Computed properties of CsVSSe2 (P-1)

The starting structure is a guess, made by putting other elements into another crystal's structure, and relaxing or resizing it with learned potentials.

The geometry is from r2SCAN (our DFT code, 500 eV cutoff) under symmetry constraints. Values from the hybrid HSE06 (our DFT code) and PBEsol (our DFT code) follow a separate relaxation.

Computing times, on virtual CPUs of a shared AMD EPYC server
Method | k-points | One run
r2SCAN (our DFT code) | 6×6×5 | 4 min on 6 CPUs
PBEsol (our DFT code) | 6×6×5 | 2.7 min on 2 CPUs
rSCAN (VASP) | 6×6×5 | not given
HSE06 (our DFT code) | 6×6×5 | 1.8 min on 16 CPUs
HSE06 (VASP) | 3×3×3 | not given
One run is the wall time to compute the 10-atom cell from scratch, at fixed geometry with those k-points, plus any analysis of its bands, orbitals and charges, which differs between methods.

The formation energy's elemental references include the S8 molecule. The density of states is a broadened average over interpolated bands, and can be 20% or more from the value at the Fermi level itself. The spins were started parallel, and another order may lie lower.

The crystal is triclinic, P-1 (No. 2), with a = 6.077 Å, b = 7.521 Å, c = 7.996 Å, α = 63.6°, β = 68.1°, γ = 73.1°. Its sites are S 2i (0.179, 0.417, 0.325); V 2i (0.216, 0.563, 0.498); Se 2i (0.814, 0.073, 0.593), 2i (0.378, 0.346, 0.756); Cs 2i (0.730, 0.179, 0.129).

Property | r2SCAN | HSE06 | PBEsol
Band gap (eV) | 0.35 | 0.92 | 0.00
Formation energy (eV/atom) | −1.131 | −1.091 | −0.947
Spin moment per atom (μB) | 0.20 | 0.20 | 0.10
Volume per atom (Å³) | 30.03 | 30.77 | 28.02
Bulk modulus (GPa) | n/a | n/a | 18
Density of states within 0.4 eV of E_F (states/eV per atom) | n/a | n/a | 0.34

In r2SCAN the valence edge is mainly V d and S p; the conduction edge is mainly V d. The hybrid HISS in our DFT code has no result, as its relaxation didn't settle in 14 steps.

At 0 K, r2SCAN finds no imaginary vibration at the zone centre.